Relaxed structures from a DFT study of La on Hf's site in a stack of orthorhombic Hf0.5Zr0.5O2 between TiN(111) electrodes with 5.6 more O per nm²

They can include metastable forms and reference structures, such as a clean host or a free molecule. Learned potentials proposed many of the starting structures, and made any amorphous part.

A periodic cell (Hf35LaN60O162Ti80Zr36, net moment 0.9 μB), relaxed in HSE06:
374
Lattice="15.1531 0 0 0 10.5307 0 -0.4786 1.3889 25.1728" pbc="T T T"
Ti 10.682 2.447 0.044
Ti 4.675 2.598 0.005
Ti 10.779 7.759 0.042
Ti 4.658 7.865 0.004
Ti 12.264 10.424 0.028
Ti 7.69 2.412 0.085
Ti 1.73 2.499 0.088
Ti 3.231 5.053 0.083
Ti 9.215 5.055 0.062
Ti 12.317 5.179 0.07
Ti 7.711 7.693 0.06
Ti 1.708 7.779 0.09
Ti 3.205 10.312 0.068
Ti 9.241 10.335 0.083
N 1.685 0.729 1.133
N 4.722 0.755 1.138
N 13.777 0.838 1.092
N 0.202 3.438 1.104
N 6.2 3.404 1.135
N 12.259 3.434 1.054
N 1.682 6 1.123
N 10.777 5.982 1.101
N 0.145 8.689 1.089
N 6.212 8.67 1.13
N 12.296 8.691 1.102
N 7.754 0.719 1.179
N 10.754 0.74 1.151
N 9.194 3.33 1.191
N 3.196 3.383 1.212
N 4.718 6.037 1.152
N 7.762 5.989 1.164
N 13.785 6.07 1.181
N 3.173 8.645 1.202
N 9.229 8.601 1.163
Ti 6.267 1.601 2.344
Ti 9.254 1.628 2.312
Ti 0.163 1.657 2.29
Ti 3.19 1.671 2.282
Ti 12.28 1.706 2.265
Ti 1.711 4.31 2.325
Ti 7.686 4.31 2.325
Ti 10.737 4.285 2.273
Ti 13.835 4.303 2.255
Ti 0.151 6.917 2.305
Ti 6.276 6.875 2.331
Ti 9.262 6.896 2.3
Ti 3.229 6.958 2.303
Ti 12.286 6.968 2.284
Ti 4.678 9.456 2.349
Ti 1.723 9.575 2.337
Ti 7.702 9.576 2.335
Ti 10.758 9.568 2.276
Ti 13.813 9.581 2.255
Ti 4.701 4.2 2.374
N 1.68 2.539 3.535
N 10.769 2.513 3.538
N 13.796 2.555 3.511
N 0.169 5.171 3.531
N 12.283 5.173 3.52
N 1.674 7.801 3.531
N 10.775 7.781 3.535
N 13.8 7.818 3.522
N 0.167 10.436 3.523
N 12.295 10.447 3.513
N 4.714 2.514 3.573
N 7.728 2.497 3.572
N 6.206 5.129 3.577
N 9.223 5.141 3.563
N 3.201 5.159 3.56
N 4.72 7.781 3.581
N 7.735 7.764 3.567
N 3.2 10.42 3.557
N 6.208 10.39 3.573
N 9.23 10.399 3.564
Ti 10.765 0.746 4.785
Ti 1.641 0.782 4.793
Ti 4.688 0.77 4.77
Ti 13.81 0.775 4.766
Ti 0.141 3.412 4.778
Ti 3.194 3.375 4.846
Ti 6.25 3.361 4.847
Ti 9.284 3.391 4.783
Ti 12.302 3.409 4.768
Ti 1.647 6.044 4.796
Ti 4.686 6.033 4.771
Ti 10.76 6.005 4.783
Ti 13.813 6.037 4.784
Ti 3.191 8.64 4.846
Ti 6.25 8.631 4.845
Ti 9.282 8.643 4.777
Ti 0.134 8.684 4.782
Ti 12.306 8.671 4.775
Ti 7.709 0.71 4.857
Ti 7.703 5.982 4.853
N 0.166 1.685 5.943
N 3.179 1.669 5.923
N 12.275 1.698 5.921
N 1.679 4.325 5.941
N 10.774 4.312 5.894
N 13.785 4.317 5.943
N 3.188 6.938 5.931
N 0.172 6.954 5.946
N 12.276 6.959 5.925
N 1.681 9.592 5.946
N 10.773 9.583 5.893
N 13.784 9.585 5.938
N 6.188 1.59 6.008
N 9.256 1.634 5.963
N 7.768 4.232 6.01
N 4.706 4.278 5.982
N 6.189 6.853 6.014
N 9.256 6.897 5.96
N 4.707 9.543 5.976
N 7.773 9.496 6.008
Ti 1.715 2.579 7.012
Ti 10.764 2.604 6.995
Ti 13.807 2.567 7.022
Ti 0.166 5.202 7.035
Ti 3.189 5.234 7.026
Ti 12.223 5.206 6.982
Ti 1.716 7.84 7.015
Ti 13.813 7.837 7.026
Ti 10.768 7.872 6.988
Ti 0.162 10.466 7.035
Ti 3.2 10.501 7.021
Ti 12.239 10.476 6.983
Ti 4.681 2.508 7.103
Ti 7.726 2.459 7.071
Ti 6.202 5.055 7.121
Ti 9.284 5.147 7.086
Ti 7.734 7.726 7.077
Ti 4.695 7.777 7.11
Ti 6.206 10.332 7.11
Ti 9.281 10.411 7.094
O 10.77 0.858 8.238
O 10.763 6.14 8.239
O 1.643 0.861 8.31
O 3.191 3.492 8.276
O 12.331 3.502 8.28
O 1.643 6.132 8.309
O 3.191 8.761 8.269
O 12.329 8.762 8.27
O 4.581 0.629 8.521
O 7.548 0.583 8.49
O 14.002 0.78 8.491
O 6.338 3.2 8.469
O 9.364 3.272 8.471
O -0.017 3.396 8.501
O 4.572 5.897 8.518
O 7.545 5.851 8.483
O 14.027 6.037 8.506
O 6.38 8.484 8.51
O 9.372 8.525 8.485
O -0.027 8.668 8.509
Hf 13.501 4.387 9.749
Hf 13.492 9.666 9.749
Hf 0.505 1.762 9.786
Hf 0.487 7.019 9.784
Hf 8.033 9.448 9.845
Hf 5.877 1.56 9.89
Hf 8.098 4.2 9.865
Hf 5.871 6.792 9.897
Hf 10.649 1.921 10
Hf 3.324 4.552 10.041
Hf 10.633 7.217 9.988
Hf 3.324 9.827 10.031
O 12.133 5.776 10.541
O 1.854 8.426 10.646
O 12.128 11.073 10.599
O 1.866 3.156 10.655
O 9.282 5.766 10.69
O 9.331 11.04 10.723
O 7.326 2.539 10.819
O 4.641 3.123 10.818
O 12.069 3.235 10.813
O 4.633 8.403 10.8
O 12.057 8.557 10.787
O 1.933 0.617 10.868
O 6.648 5.135 10.864
O 1.921 5.875 10.861
O 7.242 7.815 10.912
O 6.721 10.482 10.947
O 14.541 3.163 11.119
O 14.592 5.798 11.136
O 14.524 8.423 11.118
O 14.603 11.052 11.107
O 9.542 3.304 11.215
O 9.457 8.626 11.157
O 4.457 0.665 11.252
O 4.436 5.941 11.251
Zr 10.921 4.727 12.004
Zr 10.878 10.012 12.034
Zr 13.05 1.907 12.137
Zr 3.093 2.117 12.119
O 10.805 6.873 12.123
Zr 13.041 7.208 12.141
Zr 3.079 7.386 12.093
Zr 0.915 4.548 12.181
Zr 0.922 9.813 12.169
Zr 8.437 1.661 12.376
Zr 8.5 7.034 12.394
Zr 5.471 4.366 12.459
Zr 5.471 9.63 12.452
O 6.78 3.022 13.337
O 6.96 5.915 13.322
O 1.642 3.063 13.443
O 11.85 3.208 13.367
O 12.415 5.65 13.362
O 2.113 5.856 13.437
O 1.654 8.335 13.446
O 6.9 8.452 13.447
O 11.923 8.539 13.414
O 12.31 10.974 13.406
O 2.096 11.112 13.445
O 9.726 5.375 13.513
O 7.054 11.017 13.475
O 9.622 10.514 13.609
O 4.316 7.97 13.679
O 4.264 2.679 13.751
O 14.189 2.439 13.881
O -0.195 5.056 13.921
O 14.2 7.705 13.866
O -0.236 10.35 13.874
O 9.29 2.504 13.958
O 4.696 5.245 14.124
O 9.236 7.893 14.07
O 4.676 10.532 14.087
Hf 10.948 6.875 14.537
Hf 10.919 1.573 14.595
Hf 0.702 1.565 14.711
Hf 5.828 1.65 14.74
Hf 3.005 4.246 14.685
Hf 13.244 4.182 14.663
Hf 0.704 6.826 14.707
Hf 5.793 6.94 14.74
Hf 3.003 9.519 14.68
Hf 13.257 9.488 14.69
Hf 8.11 9.554 14.737
La 8.185 4.353 14.795
O 12.153 5.606 15.847
O 11.851 2.945 15.895
O 11.832 8.218 15.91
O 12.175 10.844 15.933
O 1.726 2.948 15.973
O 2.029 5.583 15.984
O 1.728 8.223 15.975
O 6.773 8.318 15.99
O 2.04 10.85 15.989
O 7.096 10.898 16.006
O 6.713 2.939 16.116
O 6.961 5.77 16.112
O 9.705 6.229 16.236
O 9.759 0.992 16.311
O 4.072 3.717 16.448
O 14.817 6.303 16.448
O 14.236 8.945 16.448
O 4.096 8.976 16.406
O 14.812 1.03 16.451
O 4.715 1.105 16.51
O 14.206 3.678 16.466
O 4.657 6.396 16.492
O 9.145 8.958 16.492
O 9.222 3.576 16.744
Zr 13.17 1.931 17.225
Zr 10.832 4.613 17.211
Zr 13.184 7.225 17.196
Zr 10.79 9.854 17.219
Zr 8.171 1.914 17.303
Zr 3.091 1.972 17.296
Zr 0.685 4.577 17.275
Zr 5.689 4.601 17.316
Zr 3.072 7.236 17.293
Zr 8.153 7.221 17.251
Zr 0.694 9.854 17.303
Zr 5.711 9.874 17.261
O 12.164 5.874 18.431
O 11.797 3.219 18.481
O 11.817 8.492 18.474
O 12.145 11.133 18.527
O 1.715 3.279 18.586
O 6.76 3.281 18.629
O 2.039 5.901 18.579
O 7.123 5.897 18.591
O 6.758 8.524 18.567
O 1.73 8.554 18.603
O 7.087 11.138 18.564
O 2.036 11.182 18.582
O 14.214 2.55 18.949
O 9.778 5.208 18.923
O 14.218 7.858 18.936
O 9.748 10.465 18.949
O 4.106 2.607 19.041
O -0.352 5.214 18.986
O 4.677 5.227 19.022
O 9.166 7.828 18.98
O 4.115 7.869 19.033
O -0.343 10.474 19.028
O 4.687 10.493 19.003
O 9.101 2.498 19.131
Hf 13.128 4.282 19.723
Hf 0.673 1.685 19.822
Hf 5.787 1.692 19.797
Hf 10.811 1.665 19.797
Hf 8.173 4.306 19.823
Hf 0.659 6.943 19.791
Hf 5.785 6.941 19.794
Hf 10.849 6.919 19.752
Hf 8.125 9.545 19.804
Hf 13.135 9.532 19.767
Hf 3.044 4.312 19.861
Hf 3.104 9.573 19.851
O 12.128 5.614 20.953
O 11.793 8.28 21.037
O 11.82 2.994 21.056
O 7.07 5.604 21.119
O 7.079 10.883 21.108
O 12.174 10.947 21.148
O 1.69 3 21.174
O 6.747 3.006 21.217
O 2.035 5.658 21.189
O 6.781 8.246 21.185
O 1.668 8.277 21.208
O 2.087 10.9 21.179
O 14.19 3.653 21.371
O 4.702 6.311 21.441
O 9.681 6.283 21.354
O -0.39 6.362 21.426
O 14.149 8.983 21.432
O 4.709 11.584 21.444
O 9.202 3.663 21.509
O 9.18 8.91 21.484
O 9.723 11.537 21.45
O -0.331 11.568 21.537
O 4.1 3.67 21.567
O 4.114 8.908 21.57
Zr 10.788 9.837 22.237
Zr 3.122 1.968 22.267
Zr 8.181 1.957 22.257
Zr 13.248 2.078 22.337
Zr 10.822 4.707 22.328
Zr 8.173 7.145 22.285
Zr 3.123 7.16 22.307
Zr 0.577 9.827 22.275
Zr 0.42 4.739 22.396
Zr 5.673 4.71 22.424
Zr 5.664 9.976 22.43
Zr 13.234 7.293 22.538
O 11.696 6.306 23.351
O 14.059 5.526 23.634
O 11.865 3.212 23.737
O 11.908 8.858 23.666
O 7.017 5.851 23.759
O -0.22 8.408 23.819
O 7.138 11.036 23.792
O -0.266 3.068 23.85
O 5.741 3.204 23.911
O 9.61 5.262 23.877
O 1.463 5.655 23.939
O 4.233 5.697 23.869
O 5.739 8.481 23.915
O 1.25 10.875 23.938
O 4.237 10.941 23.868
O 13.345 11.219 23.903
O 8.66 2.813 24.031
O 2.754 2.934 24.02
O 8.723 8.145 23.996
O 2.746 8.229 24.011
O 10.232 10.872 23.999
Ti 13.39 3.995 25.083
Ti -0.367 6.635 25.121
Ti 5.722 6.64 25.149
Ti 13.315 9.132 25.092
Ti -0.308 11.868 25.141
Ti 5.743 11.892 25.143

A periodic cell (Hf35LaN60O162Ti80Zr36, net moment 2.2 μB), relaxed in HSE06:
374
Lattice="15.1531 0 0 0 10.5307 0 -0.4786 1.3889 25.1728" pbc="T T T"
Ti 10.675 2.44 0.042
Ti 10.77 7.751 0.037
Ti 12.252 10.414 0.03
Ti 7.682 2.409 0.08
Ti 1.715 2.49 0.089
Ti 3.223 5.044 0.073
Ti 9.201 5.046 0.055
Ti 12.302 5.17 0.075
Ti 7.698 7.686 0.056
Ti 1.691 7.767 0.087
Ti 3.198 10.308 0.062
Ti 9.235 10.331 0.079
N 1.673 0.721 1.131
N 4.713 0.752 1.132
N 13.768 0.836 1.092
N 0.189 3.427 1.104
N 6.189 3.399 1.129
N 12.246 3.428 1.056
N 1.677 5.991 1.123
N 4.706 6.03 1.144
N 10.764 5.974 1.101
N 0.135 8.685 1.091
N 6.2 8.666 1.126
N 12.284 8.685 1.102
N 7.744 0.715 1.173
N 10.747 0.736 1.15
N 9.186 3.323 1.189
N 3.185 3.377 1.207
N 7.753 5.984 1.161
N 13.772 6.061 1.166
N 3.161 8.64 1.193
N 9.22 8.596 1.159
Ti 0.156 1.648 2.302
Ti 6.255 1.595 2.34
Ti 9.247 1.62 2.308
Ti 3.18 1.663 2.276
Ti 12.269 1.7 2.266
Ti 1.7 4.304 2.324
Ti 7.673 4.305 2.323
Ti 10.725 4.28 2.274
Ti 13.824 4.295 2.253
Ti 0.131 6.905 2.293
Ti 6.268 6.869 2.325
Ti 9.252 6.891 2.298
Ti 3.217 6.956 2.299
Ti 12.275 6.966 2.281
Ti 4.667 9.446 2.348
Ti 1.71 9.569 2.336
Ti 7.688 9.573 2.33
Ti 10.747 9.568 2.279
Ti 13.803 9.574 2.258
Ti 4.689 4.191 2.373
N 1.666 2.533 3.534
N 10.757 2.508 3.539
N 13.783 2.547 3.515
N 0.157 5.163 3.531
N 12.275 5.168 3.519
N 1.661 7.793 3.529
N 10.763 7.775 3.534
N 13.787 7.807 3.525
N 0.155 10.428 3.526
N 12.284 10.44 3.515
N 4.701 2.508 3.569
N 7.717 2.493 3.567
N 6.193 5.124 3.571
N 9.212 5.135 3.561
N 3.186 5.151 3.556
N 4.706 7.773 3.576
N 7.723 7.76 3.562
N 3.188 10.413 3.553
N 6.196 10.385 3.568
N 9.219 10.393 3.563
Ti 10.753 0.74 4.793
Ti 1.635 0.776 4.79
Ti 4.677 0.771 4.754
Ti 13.801 0.765 4.772
Ti 0.117 3.407 4.781
Ti 3.172 3.366 4.848
Ti 6.238 3.357 4.841
Ti 9.275 3.387 4.777
Ti 12.286 3.404 4.77
Ti 1.639 6.045 4.787
Ti 4.67 6.029 4.753
Ti 7.691 5.977 4.846
Ti 10.751 5.999 4.787
Ti 13.808 6.028 4.786
Ti 3.174 8.633 4.847
Ti 6.238 8.629 4.836
Ti 9.27 8.637 4.771
Ti 0.117 8.679 4.781
Ti 12.291 8.666 4.773
Ti 7.698 0.71 4.852
N 0.155 1.678 5.948
N 3.169 1.658 5.919
N 12.263 1.694 5.931
N 1.651 4.319 5.947
N 10.761 4.304 5.896
N 13.766 4.31 5.944
N 3.173 6.926 5.925
N 12.264 6.949 5.93
N 1.66 9.583 5.948
N 10.763 9.579 5.895
N 13.766 9.578 5.94
N 6.173 1.581 6
N 9.241 1.635 5.963
N 7.752 4.226 6.003
N 4.685 4.275 5.975
N 6.171 6.846 6.001
N 0.159 6.941 5.951
N 9.242 6.895 5.959
N 4.689 9.542 5.972
N 7.76 9.491 5.997
Ti 1.706 2.565 7.02
Ti 10.742 2.6 7.003
Ti 13.795 2.565 7.036
Ti 0.141 5.182 7.048
Ti 3.165 5.227 7.027
Ti 12.215 5.191 6.989
Ti 1.704 7.829 7.016
Ti 13.795 7.833 7.028
Ti 10.748 7.874 6.993
Ti 0.143 10.457 7.04
Ti 3.18 10.495 7.021
Ti 12.228 10.471 6.998
Ti 4.667 2.501 7.095
Ti 7.708 2.455 7.07
Ti 6.181 5.048 7.115
Ti 9.265 5.139 7.077
Ti 7.713 7.722 7.073
Ti 4.677 7.767 7.098
Ti 6.192 10.319 7.109
Ti 9.265 10.404 7.086
O 10.753 0.859 8.24
O 10.769 6.142 8.229
O 1.632 0.852 8.309
O 3.176 3.488 8.273
O 12.318 3.509 8.299
O 1.63 6.123 8.308
O 3.177 8.755 8.262
O 12.314 8.761 8.281
O 6.303 3.192 8.442
O 7.516 5.85 8.45
O 9.338 8.536 8.446
O 4.573 0.628 8.504
O 7.553 0.575 8.464
O 13.981 0.747 8.49
O 9.336 3.282 8.455
O -0.024 3.376 8.49
O 4.556 5.902 8.499
O 13.996 6.014 8.515
O 6.339 8.481 8.465
O -0.041 8.649 8.506
Hf 0.492 1.763 9.789
Hf 13.434 4.404 9.821
Hf 0.485 7.009 9.788
Hf 8.056 9.457 9.844
Hf 13.469 9.636 9.772
Hf 5.855 1.566 9.884
Hf 8.102 4.21 9.874
Hf 5.848 6.795 9.88
Hf 10.649 1.911 10.025
Hf 10.624 7.13 10.006
Hf 3.31 9.823 10.033
Hf 3.306 4.545 10.05
O 9.247 5.791 10.588
O 12.077 5.78 10.642
O 1.848 8.42 10.643
O 12.116 11.032 10.604
O 1.854 3.15 10.661
O 9.325 11.007 10.725
O 7.325 2.531 10.78
O 4.636 3.126 10.814
O 4.622 8.402 10.793
O 12.043 8.473 10.833
O 1.925 0.619 10.869
O 12.046 3.208 10.854
O 6.64 5.152 10.851
O 1.911 5.872 10.868
O 7.22 7.849 10.855
O 6.713 10.49 10.924
O 14.528 3.156 11.113
O 14.592 5.788 11.135
O 14.534 8.412 11.126
O 9.484 8.582 11.14
O 14.599 11.035 11.1
O 4.447 0.666 11.239
O 9.525 3.277 11.218
O 4.423 5.94 11.241
Zr 10.874 9.973 12.044
Zr 13.07 1.878 12.143
Zr 3.095 2.12 12.121
Zr 3.077 7.39 12.096
Zr 0.921 4.547 12.212
Zr 10.832 4.661 12.232
Zr 13.095 7.184 12.174
Zr 0.928 9.816 12.182
Zr 8.411 1.644 12.35
Zr 8.422 7.018 12.345
O 10.559 6.708 12.395
Zr 5.468 9.636 12.443
Zr 5.457 4.383 12.47
O 6.791 3.016 13.282
O 12.575 5.611 13.287
O 6.882 5.901 13.307
O 1.663 3.06 13.45
O 11.896 3.103 13.381
O 2.128 5.863 13.439
O 6.875 8.444 13.424
O 11.923 8.492 13.407
O 12.316 10.938 13.402
O 2.104 11.115 13.448
O 1.664 8.341 13.452
O 7.057 10.994 13.451
O 9.652 10.42 13.649
O 4.284 2.699 13.739
O 4.313 7.982 13.678
O 14.222 2.447 13.872
O 14.231 7.711 13.885
O -0.228 10.358 13.882
O 9.251 2.428 13.971
O -0.138 5.045 13.99
O 4.68 5.257 14.146
O 4.682 10.549 14.078
O 9.089 7.674 14.21
O 10.384 4.944 14.253
Hf 10.932 1.57 14.599
Hf 10.944 6.867 14.6
Hf 0.711 1.572 14.721
Hf 5.861 1.663 14.716
Hf 3.011 4.247 14.704
Hf 13.232 4.191 14.666
La 8.238 4.407 14.686
Hf 0.731 6.83 14.734
Hf 5.796 6.949 14.744
Hf 3.018 9.529 14.686
Hf 8.106 9.515 14.731
Hf 13.254 9.477 14.689
O 11.873 2.969 15.902
O 12.312 5.691 15.901
O 11.856 8.271 15.926
O 12.205 10.87 15.928
O 1.748 2.956 15.981
O 2.077 5.598 15.998
O 1.761 8.239 15.978
O 6.76 8.351 15.99
O 2.066 10.862 15.996
O 7.133 10.926 15.973
O 6.744 2.992 16.052
O 7.024 5.798 16.075
O 9.817 1.047 16.368
O 4.115 8.991 16.415
O -0.311 1.046 16.473
O 4.753 1.129 16.504
O 4.094 3.726 16.462
O 14.232 3.689 16.473
O -0.251 6.347 16.516
O 9.821 6.35 16.453
O 4.705 6.41 16.517
O 9.143 9.019 16.507
O 14.26 8.96 16.451
O 9.196 3.653 16.751
Zr 13.186 1.951 17.226
Zr 10.858 4.638 17.158
Zr 13.204 7.233 17.198
Zr 8.17 7.256 17.249
Zr 5.745 9.899 17.244
Zr 10.82 9.871 17.219
Zr 3.118 1.981 17.299
Zr 8.187 1.963 17.267
Zr 0.705 4.589 17.279
Zr 5.742 4.62 17.279
Zr 3.098 7.248 17.298
Zr 0.713 9.864 17.303
O 11.81 3.224 18.471
O 12.199 5.868 18.451
O 11.835 8.49 18.478
O 7.121 11.148 18.541
O 12.176 11.134 18.525
O 1.737 3.283 18.591
O 6.774 3.281 18.599
O 2.076 5.905 18.591
O 7.155 5.899 18.57
O 6.77 8.536 18.564
O 1.751 8.558 18.6
O 2.061 11.188 18.589
O 14.225 2.558 18.965
O -0.318 5.208 19.012
O 4.716 5.224 19.018
O 9.839 5.176 18.977
O 9.164 7.832 19.015
O 4.128 7.873 19.049
O 14.236 7.865 18.967
O -0.314 10.476 19.046
O 4.713 10.501 18.997
O 9.798 10.453 18.989
O 9.107 2.494 19.127
O 4.117 2.606 19.059
Hf 13.134 4.292 19.715
Hf 10.859 6.915 19.731
Hf 0.691 1.695 19.823
Hf 5.811 1.695 19.778
Hf 10.828 1.677 19.779
Hf 8.2 4.31 19.797
Hf 0.684 6.945 19.787
Hf 5.809 6.941 19.777
Hf 13.153 9.537 19.765
Hf 3.121 9.588 19.841
Hf 8.146 9.56 19.796
Hf 3.073 4.325 19.851
O 12.177 5.651 20.985
O 11.795 8.291 21.035
O 11.821 3.021 21.052
O 7.101 5.62 21.104
O 7.103 10.903 21.099
O 12.193 10.967 21.147
O 1.696 3.015 21.184
O 6.752 3.023 21.204
O 2.062 5.668 21.201
O 1.679 8.291 21.204
O 6.784 8.266 21.185
O 2.104 10.913 21.185
O 14.189 3.663 21.384
O 4.734 6.32 21.439
O 9.715 6.31 21.374
O -0.358 6.375 21.439
O 4.735 11.592 21.441
O 9.2 3.683 21.516
O 9.178 8.939 21.506
O 14.141 8.994 21.456
O -0.317 11.578 21.545
O 9.752 11.568 21.462
O 4.111 3.683 21.572
O 4.123 8.923 21.572
Zr 8.195 1.975 22.242
Zr 10.801 9.852 22.229
Zr 3.143 1.978 22.258
Zr 13.25 2.08 22.325
Zr 10.83 4.718 22.318
Zr 3.151 7.179 22.292
Zr 8.185 7.164 22.27
Zr 0.585 9.83 22.27
Zr 0.436 4.736 22.385
Zr 5.698 4.711 22.401
Zr 5.685 9.982 22.412
Zr 13.214 7.267 22.484
O 11.696 6.309 23.362
O 14.049 5.521 23.631
O 11.864 3.21 23.74
O 11.899 8.85 23.669
O 7.02 5.847 23.759
O -0.218 8.407 23.831
O 7.131 11.031 23.795
O -0.268 3.064 23.86
O 5.737 3.208 23.906
O 9.623 5.257 23.887
O 4.226 5.705 23.865
O 5.731 8.482 23.911
O 1.237 10.865 23.948
O 4.231 10.945 23.864
O 13.334 11.22 23.906
O 8.653 2.812 24.033
O 2.747 2.929 24.019
O 1.441 5.635 23.96
O 8.714 8.14 24.003
O 2.739 8.221 24.008
O 10.229 10.869 24.003
Ti 13.38 3.992 25.073
Ti -0.361 6.626 25.109
Ti 5.715 6.639 25.14
Ti 13.313 9.135 25.082
Ti -0.318 11.862 25.139
Ti 5.731 11.887 25.135
Ti 4.187 3.988 25.164
Ti 4.173 9.252 25.166
